Relaxed structures: I41/amd Mo2N(001) on Fd-3m ZnGa2O4(100)

2 cells of Mo2N(001) on 1 of ZnGa2O4(100), with [1-10] along [011]; the film is strained by −2.2% and −2.2% in the plane and +4.9% along its normal. The learned potential PET-MAD placed the film on the substrate, for up to three pairs of terminations. DFT then relaxed up to 6 Å on each side of the interface, with the rest of the substrate held and the rest of the film rigid, and the same atoms of each slab alone.

The interface (18 Ga, 24 Mo, 12 N, 36 O and 9 Zn atoms), relaxed in r2SCAN+rVV10:
99
Lattice="5.8848 0 0 0 5.8848 0 0 0 44.8" pbc="T T F"
O 1.332 3.342 6.699
O 4.409 5.254 7.087
Ga 5.814 4.226 7.171
Zn 2.412 2.984 8.166
Ga 4.343 5.882 8.888
O 5.83 1.241 9.016
O 2.846 1.336 9.105
O 0.041 4.487 9.103
O 2.821 4.586 9.242
Ga 1.335 0.024 9.332
Zn 5.871 2.815 10.169
O 4.246 0.009 11.048
O 1.597 0.03 11.211
Ga 2.969 1.47 11.2
Ga 2.954 4.426 11.201
O 1.618 2.926 11.285
O 4.271 2.94 11.284
Zn 5.804 0 12.245
O 2.942 1.605 13.18
O 2.942 4.279 13.18
Ga 1.471 2.942 13.274
Ga 4.414 2.942 13.274
O 0 1.605 13.37
O 0 4.279 13.37
Zn 2.942 0 14.315
O 1.337 2.942 15.26
O 4.548 2.942 15.26
O 1.337 0 15.45
O 4.548 0 15.45
Ga 0 1.471 15.355
Ga 0 4.414 15.355
Zn 2.942 2.942 16.395
O 0 1.337 17.341
O 0 4.548 17.341
Ga 1.471 0 17.436
Ga 4.414 0 17.436
O 2.942 1.337 17.531
O 2.942 4.548 17.531
Zn 0 2.942 18.476
O 1.605 0 19.421
O 4.279 0 19.421
Ga 2.942 1.471 19.516
Ga 2.942 4.414 19.516
O 1.605 2.942 19.611
O 4.279 2.942 19.611
Zn 0.002 5.833 20.548
O 2.946 1.623 21.491
O 2.948 4.27 21.501
O 0.005 1.598 21.625
Ga 4.414 2.943 21.594
Ga 1.47 2.961 21.607
O 5.871 4.246 21.71
Zn 3.048 0.019 22.585
Ga 0.022 1.355 23.522
O 1.289 2.853 23.605
O 4.552 2.87 23.64
O 1.389 5.804 23.683
O 4.629 5.883 23.717
Ga 5.806 4.379 23.768
Zn 2.937 2.934 24.813
Ga 2.186 5.31 25.383
O 2.614 1.236 25.706
O 0.279 4.592 25.669
N 4.433 5.821 27.493
Mo 2.938 1.367 27.636
N 1.466 2.858 27.565
Mo 0.028 4.364 27.556
Mo 2.996 4.286 27.745
Mo 0.006 1.403 27.79
Mo 4.475 2.818 29.436
Mo 1.491 5.792 29.414
Mo 4.425 5.804 29.607
Mo 1.495 2.854 29.652
N 2.967 1.385 29.803
N 0.014 4.326 29.753
N 4.438 2.854 31.579
N 1.498 5.794 31.569
Mo 0.024 1.379 31.752
Mo 2.959 4.32 31.757
Mo 2.96 1.391 31.892
Mo 0.022 4.327 31.87
Mo 1.492 2.855 33.623
Mo 4.434 5.798 33.623
Mo 4.449 2.864 33.701
Mo 1.506 5.806 33.701
N 0.021 1.383 33.886
N 2.964 4.326 33.886
N 1.482 2.854 35.74
N 4.424 5.796 35.74
Mo 2.939 1.361 35.883
Mo 5.881 4.304 35.883
Mo 0.035 1.376 36.013
Mo 2.978 4.319 36.013
Mo 4.412 2.834 37.751
Mo 1.572 2.909 37.767
Mo 1.47 5.776 37.751
Mo 4.515 5.852 37.767
N 2.939 1.333 38.099
N 5.881 4.276 38.099

The strained slab of I41/amd Mo2N(001) alone (24 Mo and 12 N atoms), relaxed in r2SCAN+rVV10:
36
Lattice="5.8848 0 0 0 5.8848 0 0 0 24" pbc="T T F"
N 1.512 2.854 6.62
N 4.454 5.796 6.62
Mo 0.041 1.383 7.01
Mo 2.986 1.385 6.951
Mo 0.044 4.328 6.951
Mo 2.984 4.325 7.01
Mo 4.457 2.853 8.671
Mo 1.515 5.795 8.671
Mo 1.51 2.854 8.828
Mo 4.452 5.797 8.828
N 2.983 1.385 8.996
N 0.041 4.327 8.996
N 4.457 2.856 10.832
N 1.514 5.799 10.832
Mo 0.039 1.381 11.008
Mo 2.981 4.324 11.008
Mo 2.987 1.384 11.153
Mo 0.045 4.326 11.153
Mo 1.512 2.854 12.879
Mo 4.454 5.796 12.879
Mo 4.468 2.863 12.957
Mo 1.526 5.805 12.957
N 0.041 1.382 13.142
N 2.984 4.324 13.142
N 1.502 2.853 14.997
N 4.444 5.795 14.997
Mo 2.959 1.36 15.139
Mo 0.016 4.302 15.139
Mo 0.055 1.375 15.27
Mo 2.997 4.317 15.27
Mo 4.432 2.833 17.007
Mo 1.592 2.908 17.023
Mo 1.49 5.775 17.007
Mo 4.535 5.85 17.023
N 2.959 1.332 17.356
N 0.016 4.275 17.356

The interface (18 Ga, 24 Mo, 12 N, 36 O and 9 Zn atoms), relaxed in r2SCAN+rVV10:
99
Lattice="5.8848 0 0 0 5.8848 0 0 0 44.8" pbc="T T F"
O 1.43 2.676 6.703
O 4.224 3.878 6.722
Ga 5.842 3.439 7.066
Zn 2.922 2.997 7.759
O 0.058 4.543 8.812
O 5.827 1.24 8.861
O 2.95 1.308 8.985
Ga 4.431 5.833 9.009
Ga 1.42 0.058 9.063
O 2.896 4.616 9.067
Zn 0.006 2.873 9.989
O 1.605 0.027 10.997
Ga 2.963 1.48 11.021
Ga 2.927 4.418 11.04
O 4.273 5.873 10.968
O 1.61 2.937 11.119
O 4.279 2.945 11.115
Zn 5.872 0.001 12.104
O 2.942 1.605 13.016
O 2.942 4.279 13.016
Ga 1.471 2.942 13.111
Ga 4.414 2.942 13.111
O 0 1.605 13.206
O 0 4.279 13.206
Zn 2.942 0 14.152
O 1.337 2.942 15.097
O 4.548 2.942 15.097
Ga 0 1.471 15.192
Ga 0 4.414 15.192
O 1.337 0 15.287
O 4.548 0 15.287
Zn 2.942 2.942 16.232
O 0 1.337 17.177
O 0 4.548 17.177
Ga 1.471 0 17.273
Ga 4.414 0 17.273
O 2.942 1.337 17.367
O 2.942 4.548 17.367
Zn 0 2.942 18.313
O 1.605 0 19.258
O 4.279 0 19.258
Ga 2.942 1.471 19.353
O 1.605 2.942 19.448
O 4.279 2.942 19.448
Ga 2.942 4.414 19.353
Zn 0.001 0.006 20.374
O 2.943 1.603 21.351
Ga 1.481 2.938 21.432
Ga 4.407 2.943 21.417
O 2.941 4.281 21.35
O 0.009 1.619 21.489
O 0.014 4.268 21.473
Zn 2.989 5.883 22.542
Ga 5.84 1.437 23.439
O 4.573 2.952 23.419
Ga 5.852 4.463 23.404
O 1.264 2.95 23.459
O 4.646 5.884 23.527
O 1.334 0.005 23.663
Zn 2.935 2.942 24.552
Ga 1.731 0.08 25.61
O 2.948 4.509 25.63
O 3.08 1.403 25.654
N 1.688 2.907 27.507
N 4.653 5.839 27.483
Mo 0.301 1.343 27.645
Mo 3.205 4.364 27.589
Mo 3.228 1.483 27.669
Mo 0.291 4.417 27.714
Mo 4.687 2.925 29.385
Mo 1.782 5.838 29.383
Mo 1.747 2.904 29.604
Mo 4.705 5.857 29.588
N 0.283 1.445 29.741
N 3.238 4.374 29.761
N 4.705 2.913 31.545
N 1.762 5.856 31.538
Mo 3.225 1.449 31.712
Mo 0.284 4.39 31.717
Mo 0.295 1.446 31.861
Mo 3.233 4.379 31.854
Mo 1.762 2.916 33.589
Mo 4.705 5.859 33.589
Mo 4.719 2.907 33.667
Mo 1.777 5.85 33.667
N 3.235 1.446 33.852
N 0.292 4.388 33.852
N 1.753 2.917 35.707
N 4.695 5.86 35.707
Mo 0.267 1.468 35.849
Mo 3.21 4.41 35.849
Mo 3.248 1.453 35.98
Mo 0.306 4.395 35.98
Mo 1.843 2.862 37.733
Mo 4.683 2.937 37.717
Mo 4.785 5.804 37.733
Mo 1.74 5.88 37.717
N 0.267 1.495 38.066
N 3.21 4.438 38.066
